Relaxed structures: Im-3m Na(100) on R32 Ni3Se2(10-11)

1 cell of Na(100) on 1 of Ni3Se2(10-11), with [010] along [1-10-1]; the film is strained by +0.7% and −0.4% in the plane and +0.3% along its normal. The learned potential PET-MAD placed the film on the substrate, for up to three pairs of terminations. DFT then relaxed up to 6 Å on each side of the interface, with the rest of the substrate held and the rest of the film rigid, and the same atoms of each slab alone.

The interface (Na6Ni9Se6), relaxed in r2SCAN+rVV10:
21
Lattice="4.1899 0 0 -0.0483 4.1897 0 0 0 35.84" pbc="T T F"
Se 0.953 0.864 6.725
Ni 0.007 2.937 7.035
Ni 3.053 0.894 7.872
Se 2.983 3.002 8.99
Ni 0.927 4.16 8.965
Se 1.015 1.037 11.015
Ni 4.098 3.101 11.043
Ni 3.093 0.988 12.085
Ni 0.948 4.153 13.116
Se 3.031 3.069 13.162
Se 1.131 1.05 15.179
Ni 4.143 3.075 15.197
Ni 3.23 0.991 16.326
Ni 1.169 3.968 17.129
Se 3.26 3.11 17.53
Na 1.156 1.679 18.985
Na 3.24 3.716 20.729
Na 1.173 1.585 22.919
Na 3.242 3.668 25.211
Na 1.162 1.562 27.293
Na 3.234 3.661 29.403

The strained slab of Im-3m Na(100) alone (Na6), relaxed in r2SCAN+rVV10:
6
Lattice="4.1899 0 0 -0.0483 4.1897 0 0 0 24" pbc="T T F"
Na 1.169 1.564 6.556
Na 3.239 3.657 8.693
Na 1.17 1.559 10.857
Na 3.244 3.651 13.05
Na 1.165 1.546 15.132
Na 3.236 3.645 17.243
